Relaxed structures from a DFT study of N on O's site in amorphous In-Ga-Zn oxide (In:Ga:Zn = 4:2:3)

They can include metastable forms and reference structures, such as a clean host or a free molecule. Learned potentials proposed many of the starting structures, and made any amorphous part.

A periodic cell (Ga16In32NO95Zn24, charge -1), relaxed in HSE06:
168
Lattice="13.0016 0 0 0 13.0016 0 0 0 13.0016" pbc="T T T"
Ga 11.273 10.191 0.04
O 7.844 8.646 0.209
In 7.581 10.684 0.257
O 3.412 2.576 0.493
Zn 9.675 4.285 0.627
O 9.782 6.26 0.621
O 1.333 12.591 0.627
Ga 2.297 3.974 0.85
O 12.199 1.667 0.872
O 4.391 7.99 0.923
O 11.143 11.888 0.948
O 5.756 5.278 1.099
O 2.801 5.728 1.061
Ga 4.226 9.786 1.268
O 12.652 7.085 1.446
O 10.638 9.313 1.524
O 5.748 10.753 1.509
Zn 12.584 12.963 1.604
O 6.085 1.218 1.672
Ga 12.716 3.257 1.745
Ga 4.386 6.343 1.756
In 8.856 7.726 1.826
In 8.097 1.117 1.947
O 8.193 11.781 1.963
Zn 5.044 12.638 2.046
O 8.434 3.328 2.128
O 11.121 4.156 2.052
Zn 1.18 6.194 2.217
O 2.894 10.356 2.359
Zn 2.03 12.073 2.357
O 1.28 4.129 2.523
Ga 11.951 8.396 2.484
Zn 9.916 11.01 2.482
In 6.841 4.529 2.811
O 7.57 6.527 2.949
O 3.356 0.235 3.065
O 9.602 0.964 3.331
Zn 11.088 5.689 3.321
O 8.587 9.385 3.33
O 10.582 7.545 3.431
O 0.336 12.362 3.417
O 4.748 6.283 3.541
O 2.059 7.352 3.492
O 0.012 9.495 3.494
Zn 1.981 9.22 3.577
In 7.038 10.749 3.62
O 12.481 2.488 3.677
In 10.271 2.916 3.658
Zn 3.947 1.994 3.75
O 5.428 3.225 3.869
O 5.575 12.137 3.947
O 10.67 11.2 4.317
O 12.768 5.656 4.398
Ga 12.483 11.003 4.399
Zn 0.601 1.008 4.527
O 9.852 4.771 4.52
In 6.446 7.162 4.585
O 6.026 9.211 4.64
In 0.862 3.907 4.682
O 2.211 2.334 4.773
In 3.676 12.152 4.945
In 3.21 6.621 4.963
In 9.652 8.735 4.993
O 6.95 4.928 5.106
In 9.869 0.002 5.21
O 2.875 10.083 5.24
Zn 6.435 0.345 5.319
O 7.926 12.056 5.255
O 4.581 1.069 5.514
Ga 6.058 3.345 5.617
O 10.156 2.131 5.7
Ga 8.662 5.339 5.759
O 8.367 7.224 5.837
O 2.298 5.066 5.917
O 1.924 0.002 6.027
O 12.195 0.385 5.964
In 12.816 6.832 6.006
O 4.794 7.279 6.129
O 11.385 8.277 6.107
O 7.184 1.973 6.154
O 12.965 10.676 6.205
In 4.812 9.44 6.315
O 1.518 7.877 6.498
O 12.934 3.294 6.618
In 3.019 1.704 6.666
Ga 1.791 9.728 6.73
O 4.711 11.491 6.708
Ga 11.677 2.014 6.755
O 9.157 9.837 6.847
Ga 0.511 12.341 7.068
O 5.071 3.478 7.201
Zn 8.161 11.532 7.174
O 8.855 4.469 7.329
Zn 3.503 4.566 7.311
O 9.398 0.076 7.37
In 8.82 2.374 7.394
In 11.413 9.592 7.688
In 8.223 8.217 7.879
O 6.145 8.997 7.874
O 12.97 5.997 7.971
O 1.693 11.104 7.987
Zn 5.354 7.089 8.084
O 3.129 9.025 8.102
O 2.344 2.98 8.154
Ga 4.901 12.245 8.335
O 10.741 2.233 8.432
O 7.138 6.529 8.358
O 4.206 0.936 8.521
In 0.564 4.033 8.451
O 12.846 0.168 8.559
O 3.786 6.06 8.597
O 6.737 11.844 8.642
In 1.859 7.275 8.654
O 10.204 8.181 8.809
O 12.966 8.52 9.016
In 10.746 0.127 9.07
In 5.674 2.455 9.07
O 10.902 10.992 9.133
O 7.694 3.038 9.292
In 8.202 5.141 9.334
In 11.573 6.767 9.414
Ga 2.582 10.269 9.431
O 10.199 5.31 9.738
Zn 2.833 1.972 9.811
In 6.14 9.942 9.751
O 4.237 11.166 9.762
O 1.756 5.316 9.961
O 7.995 9 9.992
Zn 10.753 3.522 10.136
O 4.185 3.35 10.226
O 12.682 3.493 10.237
Ga 3.569 5.072 10.205
Zn 0.555 12.601 10.264
O 9.131 0.433 10.412
In 9.824 9.736 10.402
Zn 7.361 12.656 10.37
O 2.268 8.296 10.575
O 1.351 10.894 10.694
O 6.223 1.207 10.761
O 5.532 8.375 10.894
O 11.863 0.414 11.13
O 1.705 1.103 11.053
In 0.257 8.838 11.118
O 7.361 5.853 11.244
O 12.562 6.683 11.301
In 8.127 2.269 11.355
Zn 0.506 5.016 11.504
Zn 7.318 7.767 11.544
O 6.573 11.239 11.498
O 4.394 5.839 11.631
O 11.145 8.818 11.686
Zn 4.642 11.568 11.771
In 12.937 2.094 11.895
O 9.862 3.281 11.872
In 3.849 7.944 11.888
O 9.575 10.944 12.133
O 6.556 3.363 12.289
Ga 6.046 5.113 12.279
In 10.206 12.984 12.336
O 3.516 10.121 12.553
Zn 1.701 10.925 12.696
In 5.323 1.827 12.828
O 4.269 0.022 12.9
Zn 2.535 0.91 12.903
Zn 11.384 6.917 12.863
O 8.525 0.923 12.966
N 0.639 3.786 12.967
O 0.13 9.843 12.951
